Relaxed structures from a DFT study of the (112) twin boundary in monoclinic HfO2

They can include metastable forms and reference structures, such as a clean host or a free molecule. Learned potentials proposed many of the starting structures, and made any amorphous part.

One form of the boundary (60 Hf and 120 O atoms), relaxed in r2SCAN:
180
Lattice="7.2799 0 0 0.5155 9.4699 0 -0.8752 -4.0628 31.231" pbc="T T T"
O 4.446 8.216 0.131
O 6.668 6.437 0.17
O 6.214 0.66 0.297
Hf 3.117 3.233 0.328
O 2.778 5.455 0.297
Hf 6.524 2.775 0.567
Hf 4.345 0.264 1.464
Hf 0.496 -0.191 1.698
O 1.326 7.056 1.679
O 4.621 2.384 1.759
O 4.733 6.003 1.817
O 6.961 4.25 1.919
O 2.466 -0.005 2.153
O 0.223 1.769 2.164
O 2.525 3.756 2.299
Hf 6.719 6.208 2.299
O 6.379 8.443 2.307
Hf 2.827 5.842 2.523
Hf 0.708 3.264 3.536
O 4.464 0.612 3.69
Hf 4.027 2.835 3.786
O 1.003 5.423 3.777
O 0.55 -0.431 3.851
O 3.307 7.33 3.865
O 2.211 1.977 4.115
O 6.032 2.969 4.215
O 3.769 4.815 4.215
Hf 2.558 -0.086 4.322
O 6.111 6.652 4.278
Hf 6.445 8.777 4.426
Hf 4.208 6.307 5.442
O 0.642 3.691 5.702
O 4.712 8.355 5.72
Hf 0.349 5.705 5.79
O 6.19 0.758 6.031
O 4.148 2.614 6.093
O 2.004 0.272 6.21
O 7.263 7.744 6.19
Hf 6.174 2.755 6.29
O 5.681 5.16 6.426
O 2.333 6.519 6.383
Hf 1.656 8.371 7.156
Hf 5.259 -0.563 7.416
O 0.363 5.561 8.044
Hf 3.583 2.492 8.139
O 5.755 3.123 8.285
O 3.587 4.624 8.262
O 7.001 -0.369 8.415
O 5.196 7.23 8.363
O 4.015 0.411 8.561
O 1.776 2.281 8.727
Hf 5.587 5.209 8.685
O 2.433 7.819 8.921
Hf 2.073 5.695 9.155
Hf 3.657 -1.198 10.105
O 3.88 2.496 10.258
O 3.906 6.225 10.34
Hf 0.263 -0.687 10.36
O -0.083 1.43 10.493
O 1.678 4.318 10.523
O 0.929 6.742 10.649
O 6.055 4.738 10.662
O 5.53 -0.884 10.762
Hf 1.782 2.297 10.764
O 2.187 0.084 10.9
Hf 5.701 2.655 11.112
Hf 0.563 5.281 12.056
O 3.591 -1.519 12.288
O 0.256 3.219 12.319
Hf 4.418 5.679 12.274
O 0.201 -0.603 12.465
O 5.249 1.243 12.505
O 4.684 3.727 12.677
O 2.44 5.571 12.791
Hf 5.474 -0.733 12.918
O 2.388 1.852 12.87
O 6.301 6.494 12.859
Hf 2.091 -0.245 13.144
Hf 4.24 2.262 14.08
O 3.935 0.138 14.331
Hf 0.841 2.713 14.288
O 0.51 4.943 14.303
O 4.385 5.898 14.404
O 1.706 -1.736 14.52
O 1.056 0.732 14.729
O 6.131 2.51 14.797
O 6.065 -1.208 14.888
O 2.739 3.52 14.923
Hf 2.397 5.754 14.915
Hf 6.257 6.154 15.138
Hf 0.663 -0.747 16.093
Hf 4.524 -0.347 16.316
O 4.182 1.887 16.308
O 0.855 6.615 16.343
O 0.79 2.897 16.434
O 5.864 4.675 16.502
O 5.214 7.143 16.711
O 2.535 -0.491 16.827
O 6.41 0.464 16.928
Hf 6.079 2.694 16.943
O 2.985 5.269 16.9
Hf 2.681 3.145 17.151
Hf 4.829 5.652 18.087
Hf 1.446 6.14 18.313
O 0.62 -1.087 18.372
O 4.48 -0.164 18.44
O 4.532 3.556 18.361
O 2.236 1.681 18.554
O 1.672 4.164 18.726
O 6.72 6.01 18.766
O 6.664 2.188 18.912
O 3.33 6.927 18.943
Hf 2.502 -0.272 18.957
Hf 6.357 0.126 19.175
Hf 1.219 2.752 20.119
O 4.733 5.323 20.331
Hf 5.138 3.11 20.467
O 1.39 6.291 20.469
O 5.991 -1.335 20.582
O 0.865 0.669 20.569
O 5.243 1.09 20.708
O 7.003 3.977 20.738
O 3.015 -0.818 20.891
Hf 6.657 6.094 20.871
O 3.04 2.911 20.973
Hf 3.264 6.605 21.126
Hf 4.848 -0.288 22.076
O 4.487 -2.412 22.31
Hf 1.333 0.198 22.546
O 5.144 3.126 22.504
O 2.905 4.996 22.67
O -0.08 5.776 22.816
O 1.724 -1.823 22.868
O 1.165 2.285 22.946
O 3.333 0.783 22.969
Hf 3.337 2.915 23.092
O 6.557 -0.154 23.187
Hf 1.661 5.97 23.815
Hf 5.264 -2.964 24.075
O 4.587 -1.112 24.848
O 1.239 0.247 24.805
Hf 0.747 2.652 24.941
O -0.343 -2.337 25.041
O 4.916 5.135 25.021
O 2.772 2.793 25.138
O 0.73 4.649 25.2
Hf 6.571 -0.298 25.441
O 2.208 -2.948 25.511
O 6.278 1.716 25.529
Hf 2.712 -0.9 25.789
Hf 0.475 -3.37 26.805
Hf 4.363 5.493 26.909
O 0.809 -1.245 26.953
O 3.152 0.592 27.016
O 0.888 2.438 27.016
O 4.709 3.43 27.116
O 3.613 -1.923 27.366
Hf 2.894 2.572 27.445
O 6.37 5.839 27.38
O 5.918 -0.016 27.454
O 2.456 4.795 27.541
Hf 6.212 2.143 27.695
Hf 4.093 -0.435 28.708
O 0.541 -3.036 28.924
Hf 0.202 -0.801 28.932
O 4.395 1.651 28.932
O 6.697 3.638 29.067
O 4.454 5.412 29.078
O -0.041 1.157 29.312
O 2.187 -0.596 29.414
O 2.299 3.024 29.472
Hf 6.424 5.599 29.533
O 5.595 -1.649 29.552
Hf 2.575 5.143 29.767
Hf 0.396 2.632 30.664
O 4.142 -0.048 30.934
Hf 3.803 2.174 30.903
O 0.707 4.747 30.934
O 2.474 -2.809 31.1
O 0.252 -1.03 31.061

One form of the boundary (60 Hf and 120 O atoms), relaxed in r2SCAN:
180
Lattice="7.2799 0 0 0.5155 9.4699 0 -0.7329 -3.94 31.3357" pbc="T T T"
O 4.484 8.228 0.098
O 6.673 6.393 0.176
O 6.215 0.679 0.296
Hf 3.115 3.229 0.313
O 2.784 5.456 0.286
Hf 6.539 2.785 0.564
Hf 4.35 0.24 1.473
Hf 0.49 -0.19 1.696
O 1.326 7.036 1.688
O 4.62 2.363 1.762
O 4.722 6.054 1.82
O 6.937 4.245 1.959
O 0.271 1.779 2.141
O 2.481 -0.087 2.169
O 2.528 3.759 2.294
Hf 6.722 6.212 2.322
O 6.387 8.445 2.29
Hf 2.834 5.832 2.539
Hf 0.729 3.267 3.546
O 4.456 0.563 3.721
Hf 4.028 2.811 3.73
O 0.53 -0.424 3.815
O 1.034 5.418 3.81
O 3.233 7.274 3.97
O 2.241 1.967 4.105
O 6.041 2.902 4.212
O 3.854 4.783 4.184
O 6.094 6.683 4.247
Hf 2.536 -0.159 4.319
Hf 6.463 8.737 4.459
Hf 4.235 6.264 5.486
O 0.673 3.673 5.698
O 4.716 8.318 5.838
Hf 0.561 5.768 5.877
O 1.788 0.268 6.092
O 6.167 0.782 6.068
O 4.161 2.682 6.212
Hf 6.217 2.783 6.233
O 7.28 7.699 6.234
O 5.757 5.16 6.49
O 2.492 6.102 6.568
Hf 5.537 -0.659 7.415
Hf 1.816 0.215 7.924
O 0.456 5.427 8.073
Hf 3.842 2.637 8.2
O 5.885 3.061 8.342
O 3.941 0.341 8.4
O 3.771 4.634 8.441
O -0.117 -0.135 8.532
O 5.429 7.24 8.602
O 1.926 2.093 8.67
Hf 5.804 5.226 8.67
O 2.576 7.891 8.866
Hf 2.207 5.841 8.967
Hf 3.734 -1.223 10.166
O 3.973 2.423 10.335
O 1.743 4.339 10.418
Hf 0.27 -0.689 10.463
O 3.84 6.306 10.467
O 0.946 6.765 10.538
O 0.048 1.518 10.594
O 6.085 4.773 10.712
O 5.572 -0.734 10.846
O 2.23 0.092 10.897
Hf 1.881 2.376 10.869
Hf 5.787 2.698 11.173
Hf 0.666 5.346 11.992
Hf 4.498 5.714 12.309
O 3.677 -1.457 12.373
O 0.371 3.315 12.36
O 0.279 -0.624 12.535
O 5.397 1.308 12.619
O 4.725 3.758 12.709
O 2.495 5.633 12.82
O 2.462 1.892 12.886
O 6.391 6.53 12.87
Hf 5.531 -0.675 13.002
Hf 2.16 -0.204 13.194
Hf 4.325 2.321 14.144
Hf 0.908 2.786 14.334
O 4.002 0.212 14.399
O 0.588 5 14.378
O 4.466 5.917 14.438
O 1.809 -1.668 14.592
O 1.108 0.79 14.75
O 6.13 -1.168 14.946
O 6.199 2.62 14.855
Hf 2.465 5.818 14.947
O 2.801 3.565 14.962
Hf 6.331 6.195 15.18
Hf 0.731 -0.665 16.156
Hf 4.598 -0.288 16.389
O 4.261 1.965 16.373
O 0.933 6.698 16.39
O 0.864 2.909 16.48
O 5.955 4.739 16.586
O 5.253 7.198 16.744
O 2.596 -0.387 16.898
O 3.06 5.318 16.937
O 6.475 0.53 16.958
Hf 6.154 2.744 17.002
Hf 2.737 3.209 17.192
Hf 4.902 5.734 18.142
Hf 1.531 6.205 18.334
O 4.601 3.637 18.45
O 0.672 -1.001 18.465
O 4.567 -0.103 18.515
O 2.338 1.772 18.626
O 1.666 4.221 18.717
O 6.784 6.154 18.801
Hf 2.564 -0.184 19.027
O 6.691 2.215 18.976
O 3.386 6.987 18.963
Hf 6.396 0.184 19.343
Hf 1.276 2.832 20.162
O 4.832 5.438 20.439
Hf 5.181 3.154 20.467
O 1.491 6.264 20.49
O 0.978 0.756 20.624
O 7.015 4.012 20.742
O 6.116 -1.235 20.798
O 3.222 -0.776 20.869
O 5.319 1.19 20.918
Hf 6.793 6.219 20.873
O 3.089 3.107 21.001
Hf 3.329 6.753 21.17
Hf 4.855 -0.312 22.368
O 4.486 -2.361 22.469
O 1.634 -1.71 22.734
Hf 1.258 0.304 22.666
O 5.136 3.437 22.665
O 7.179 5.665 22.804
O 3.292 0.896 22.894
O 3.122 5.188 22.935
O 1.177 2.469 22.993
Hf 3.22 2.893 23.136
O 6.607 0.102 23.263
Hf 5.246 5.314 23.412
Hf 1.526 6.188 23.921
O 4.57 -0.572 24.768
O 1.306 0.369 24.846
O -0.218 -2.17 25.102
Hf 0.846 2.746 25.102
O 2.901 2.848 25.124
O 5.274 5.261 25.243
O 0.896 4.748 25.268
O 2.347 -2.788 25.497
Hf 6.502 -0.239 25.459
O 6.39 1.857 25.638
Hf 2.827 -0.735 25.85
Hf 0.599 -3.207 26.877
Hf 4.527 5.689 27.017
O 0.968 -1.153 27.089
O 1.021 2.628 27.124
O 3.208 0.747 27.152
O 4.822 3.563 27.231
O 3.829 -1.745 27.365
O 6.029 0.112 27.525
O 6.532 5.954 27.521
Hf 3.034 2.719 27.605
O 2.607 4.967 27.615
Hf 6.333 2.263 27.79
Hf 4.229 -0.302 28.796
O 0.675 -2.915 29.045
Hf 0.341 -0.682 29.013
O 4.534 1.771 29.042
O 6.792 3.751 29.195
O 4.582 5.617 29.167
O 0.126 1.285 29.376
O 2.34 -0.524 29.516
O 5.737 -1.506 29.648
O 2.443 3.166 29.574
Hf 6.572 5.72 29.64
Hf 2.713 5.29 29.863
Hf 0.523 2.745 30.772
O 4.279 0.074 31.049
Hf 3.948 2.301 31.022
O 0.847 4.851 31.04
O 2.578 -2.699 31.238
O 0.389 -0.863 31.159

One form of the boundary (64 Hf and 128 O atoms), relaxed in r2SCAN:
192
Lattice="7.2799 0 0 0.5155 9.4699 0 -1.1748 -1.7924 33.0598" pbc="T T T"
O 4.442 8.223 0.138
O 6.644 6.456 0.191
O 6.218 0.674 0.294
Hf 3.133 3.225 0.299
O 2.767 5.423 0.327
Hf 6.537 2.792 0.522
Hf 4.368 0.284 1.458
O 4.667 2.423 1.706
O 1.309 7.035 1.698
Hf 0.993 9.269 1.719
O 4.71 6.032 1.837
O 6.975 4.267 1.879
O 0.243 1.785 2.149
O 2.476 0.005 2.168
O 2.525 3.681 2.308
Hf 6.697 6.228 2.321
O 6.349 8.452 2.328
Hf 2.818 5.782 2.556
Hf 0.666 3.247 3.505
O 4.446 0.702 3.64
Hf 4.081 2.888 3.717
O 0.957 5.348 3.794
O 1.056 9.041 3.792
O 3.111 7.258 3.93
O 6.06 3.109 4.237
O 3.82 4.845 4.181
Hf 2.552 -0.188 4.279
O 2.21 2.064 4.34
O 6.116 6.675 4.308
Hf 6.401 8.835 4.509
Hf 4.203 6.436 5.506
O 4.596 8.451 5.506
Hf 0.309 5.826 5.734
O 6.484 0.906 5.786
O 4.122 2.627 5.933
O 0.754 3.573 5.885
O 7.397 7.812 6.14
O 1.874 0.332 6.167
O 5.685 5.002 6.27
O 2.326 5.974 6.346
Hf 6.093 2.767 6.363
Hf 2.257 2.199 6.57
Hf 0.133 -0.125 7.374
O 4.45 6.955 7.761
O 0.208 5.732 7.999
O 0.852 1.825 8.051
O 5.716 0.27 8.304
O 5.705 3.149 8.348
Hf 5.466 5.216 8.35
O 2.023 8.155 8.251
Hf 2.143 6.129 8.374
O 3.294 1.311 8.555
O 3.517 4.661 8.676
Hf 3.957 8.713 8.909
Hf 5.303 1.596 9.801
Hf 1.823 2.001 10.043
O 1.524 4.401 10.148
O 3.146 6.888 10.177
O 4.739 -0.476 10.383
O 5.537 5.29 10.357
O 2.103 0.031 10.478
O -0.155 1.858 10.588
O 3.775 2.794 10.73
Hf 3.461 4.92 10.88
O 0.362 7.464 10.898
Hf 0.099 5.469 11.258
Hf 2.191 8.014 11.86
O 5.259 1.197 12.174
O 1.828 2.171 12.2
Hf 6.087 8.404 12.164
O 2.014 5.843 12.25
O 6.949 3.938 12.488
O 4.084 8.113 12.668
O 0.216 -0.225 12.779
Hf -0.155 1.94 12.798
O 4.082 4.469 12.81
O 6.305 6.428 12.783
Hf 3.71 2.351 13.006
Hf 5.882 4.894 14.065
O 5.565 2.771 14.244
O 2.124 7.583 14.19
O 3.244 0.876 14.331
Hf 2.494 5.363 14.254
O 6.018 8.677 14.304
O 2.711 3.368 14.623
O 0.52 5.139 14.741
O 0.434 1.475 14.791
Hf 4.034 8.374 14.798
O 4.375 6.167 14.87
Hf 0.122 -0.653 15.036
Hf 2.287 1.868 15.966
O 1.989 -0.245 16.235
Hf 6.17 2.301 16.211
O 5.828 4.541 16.23
O 2.437 5.588 16.376
O 0.177 7.333 16.379
O 6.443 0.344 16.681
O 4.183 2.09 16.684
O 0.793 3.136 16.829
Hf 0.45 5.377 16.849
O 4.631 7.922 16.825
Hf 4.333 5.81 17.094
Hf 6.498 8.33 18.024
O 2.246 1.511 18.19
Hf 2.586 -0.696 18.262
O 6.1 2.539 18.318
O 6.186 6.203 18.269
O 3.909 4.31 18.437
O 3.377 6.801 18.728
O 0.602 -0.999 18.756
Hf 4.126 2.314 18.806
O 1.055 4.906 18.816
O 4.496 0.095 18.87
Hf 0.738 2.783 18.995
Hf 2.91 5.327 20.054
O 2.539 3.208 20.25
O 0.315 1.249 20.277
Hf 6.775 5.738 20.262
O 6.404 7.902 20.281
O 2.537 -0.436 20.392
O -0.328 3.739 20.572
O 4.607 1.835 20.809
Hf 0.534 -0.727 20.896
O 4.793 5.506 20.859
O 1.362 6.481 20.886
Hf 4.429 -0.337 21.2
Hf 6.521 2.208 21.801
O 6.258 0.214 22.162
Hf 3.159 2.757 22.18
O 2.845 4.884 22.33
O 6.776 5.82 22.472
O 4.518 7.647 22.582
O 1.084 2.388 22.703
O 1.882 8.154 22.676
O 3.475 0.789 22.882
O 5.096 3.276 22.912
Hf 4.798 5.677 23.017
Hf 1.318 6.082 23.259
Hf 2.664 -1.035 24.151
O 3.103 3.017 24.384
O 3.327 6.367 24.505
Hf 4.478 1.548 24.686
Hf 1.155 2.462 24.71
O 0.915 4.529 24.712
O 4.598 -0.477 24.808
O 0.904 7.408 24.755
O 5.769 5.852 25.009
O 6.413 1.945 25.061
O 2.17 0.722 25.299
Hf 6.488 7.803 25.686
Hf 4.364 5.479 26.49
O 4.294 1.703 26.714
Hf 0.528 4.911 26.697
O 0.936 2.675 26.79
O -0.777 -0.134 26.92
O 4.747 7.346 26.893
O 2.498 5.051 27.126
O 5.867 4.104 27.175
Hf 6.311 1.852 27.325
O 0.136 6.772 27.274
O 2.025 -0.774 27.553
Hf 2.418 1.241 27.554
Hf 0.22 -1.158 28.551
O 4.411 5.613 28.72
O 0.504 1.002 28.752
O 0.561 4.568 28.822
Hf 4.069 7.865 28.781
O 2.801 2.833 28.879
O 3.509 0.419 29.13
O 5.564 -1.364 29.267
O 5.664 2.329 29.266
Hf 2.54 4.79 29.343
O 2.174 6.975 29.42
Hf 5.955 4.43 29.555
Hf 3.802 1.896 30.503
O 0.271 -0.774 30.732
Hf -0.077 1.45 30.738
O 4.096 3.997 30.751
O 6.377 5.892 30.911
O 4.145 7.672 30.892
O 1.91 1.645 31.223
O -0.354 3.41 31.18
Hf 5.628 -1.591 31.341
O 5.311 0.642 31.362
O 1.953 5.254 31.353
Hf 2.253 7.394 31.602
Hf 0.083 4.886 32.538
O 3.854 2.254 32.732
Hf 3.487 4.453 32.761
O 0.402 7.004 32.766
O 2.178 -0.545 32.921
O -0.023 1.221 32.869

One form of the boundary (60 Hf and 120 O atoms), relaxed in r2SCAN:
180
Lattice="7.2799 0 0 0.5155 9.4699 0 0.3348 -1.9173 31.2244" pbc="T T T"
O 0.627 3.507 0.069
O 2.768 1.657 0.218
O 2.806 5.427 0.23
O 6.179 0.719 0.318
Hf 7.022 7.955 0.295
Hf 3.14 7.521 0.471
Hf 0.997 4.986 1.467
O 1.288 7.109 1.722
O 4.691 2.252 1.777
Hf 4.422 4.493 1.756
O 0.823 1.375 1.854
O 3.564 8.963 1.897
O 4.207 6.485 2.017
O 6.429 4.564 2.224
Hf 2.809 1.451 2.346
O 2.504 3.736 2.332
O 6.467 8.471 2.279
Hf 6.257 1.071 2.632
Hf 4.602 7.868 3.41
O 1.097 5.394 3.699
Hf 0.661 7.584 3.702
O 4.409 0.449 3.898
O 4.449 4.398 3.893
O 6.46 2.476 4.074
O 6.126 6.724 4.095
O 7.336 0.09 4.171
O 2.358 1.985 4.299
O 2.766 7.688 4.259
Hf 6.501 4.545 4.363
Hf 2.514 4.08 4.551
Hf 0.445 1.597 5.603
O 0.762 3.623 5.576
Hf 3.873 1.02 5.788
O 0.629 7.44 5.937
O 2.947 5.621 6.045
O 2.002 0.294 6.194
O 3.609 2.996 6.225
O 5.899 5.224 6.238
Hf 2.575 7.645 6.324
O 4.657 8.281 6.419
O 5.895 1.222 6.509
Hf 4.238 4.623 7.205
Hf 6.722 6.707 7.393
O 0.715 1.885 7.95
O 3.929 1.01 8.209
O 0.606 5.59 8.337
O 2.63 7.841 8.402
Hf 6.088 1.61 8.545
O 5.474 3.481 8.52
O 4.93 6.208 8.495
Hf 4.503 8.448 8.497
O 6.558 8.537 8.696
O 2.893 4.216 8.828
Hf 2.386 2.168 9.112
Hf 4.565 4.579 10.198
Hf 1.167 5.151 10.175
O 1.95 0.598 10.369
O 4.053 2.592 10.474
O 1.225 3.087 10.546
O 0.816 7.224 10.517
O 4.59 8.281 10.497
O 6.349 1.103 10.623
O 6.447 4.947 10.756
O 3.068 5.902 10.896
Hf 2.567 8.095 10.953
Hf 6.569 8.496 11.035
Hf 0.902 1.643 11.99
O 0.597 -0.425 12.292
Hf 4.757 2.009 12.282
O 4.511 4.307 12.334
O 1.117 5.16 12.41
O 6.155 7.074 12.489
O 5.049 0.064 12.662
O 2.752 1.874 12.779
O 6.667 2.814 12.845
Hf 6.415 5.109 12.886
O 3.201 7.663 12.888
Hf 2.952 5.524 13.15
Hf 5.124 8.078 14.063
O 0.845 1.263 14.309
O 4.816 5.987 14.33
Hf 1.702 8.523 14.303
O 4.722 2.216 14.403
O 2.58 4.055 14.529
O 1.901 6.526 14.717
O 6.992 8.336 14.799
O 3.08 -0.16 14.911
Hf 2.729 2.069 14.922
O 6.94 4.601 14.878
Hf 6.603 2.496 15.119
Hf 1.527 5.056 16.105
O 1.19 2.952 16.346
Hf 5.401 5.483 16.302
O 5.05 7.713 16.313
O 1.138 -0.784 16.425
O 6.229 1.026 16.507
O 5.551 3.498 16.695
O 3.409 5.337 16.822
Hf 6.428 -0.971 16.921
O 3.314 1.565 16.895
O 7.286 6.29 16.915
Hf 3.006 -0.526 17.162
Hf 5.178 2.029 18.074
O 4.929 -0.111 18.336
Hf 1.715 2.443 18.338
O 1.463 4.738 18.379
O 5.378 5.679 18.445
O 3.081 7.488 18.563
O 1.975 0.478 18.735
O 7.013 2.393 18.814
O 3.619 3.246 18.891
Hf 3.373 5.544 18.942
O 7.533 7.978 18.932
Hf 7.228 5.91 19.235
Hf 1.561 -0.944 20.189
Hf 5.563 -0.542 20.272
O 5.062 1.651 20.328
O 1.683 2.606 20.468
O 1.781 6.45 20.602
O 3.54 -0.729 20.728
O 7.315 0.328 20.708
O 6.905 4.465 20.678
O 4.077 4.961 20.75
O 6.18 6.954 20.855
Hf 6.963 2.402 21.049
Hf 3.565 2.974 21.026
Hf 5.744 5.384 22.112
O 5.237 3.337 22.396
O 1.572 -0.984 22.529
Hf 3.627 -0.895 22.727
O 3.2 1.345 22.73
O 2.656 4.072 22.704
Hf 2.042 5.943 22.68
O 5.501 -0.288 22.822
O 7.525 1.963 22.887
O 4.202 6.542 23.015
O 7.415 5.668 23.275
Hf 1.409 0.846 23.831
Hf 3.893 2.93 24.019
O 2.235 6.331 24.715
O 3.474 -0.728 24.805
Hf 5.556 -0.092 24.901
O 2.231 2.329 24.986
O 4.521 4.556 25
O 6.128 7.258 25.03
O 5.183 1.932 25.18
O 7.501 0.113 25.288
Hf 4.257 6.533 25.436
O 7.369 3.93 25.648
Hf 7.685 5.955 25.621
Hf 5.616 3.473 26.674
Hf 1.629 3.007 26.861
O 5.772 5.567 26.925
O 5.364 -0.135 26.966
O 2.004 0.828 27.129
O 1.67 5.076 27.15
O 0.795 7.463 27.053
O 3.681 3.155 27.331
O 3.721 7.104 27.326
Hf 7.469 -0.031 27.523
O 7.034 2.159 27.525
Hf 3.528 -0.315 27.815
Hf 1.873 6.481 28.592
O 1.663 -0.919 28.946
O 5.626 3.816 28.893
Hf 5.321 6.102 28.879
O 1.701 2.989 29.001
O 3.924 1.068 29.208
O 4.566 -1.41 29.327
O 3.439 5.301 29.448
O 7.308 6.178 29.371
O 6.843 0.444 29.502
Hf 3.708 3.059 29.468
Hf 7.134 2.567 29.758
Hf 4.991 0.031 30.753
Hf 1.108 -0.403 30.929
O 1.951 6.834 30.906
O 5.324 2.125 30.994
O 5.362 5.895 31.006
O 7.503 4.046 31.155
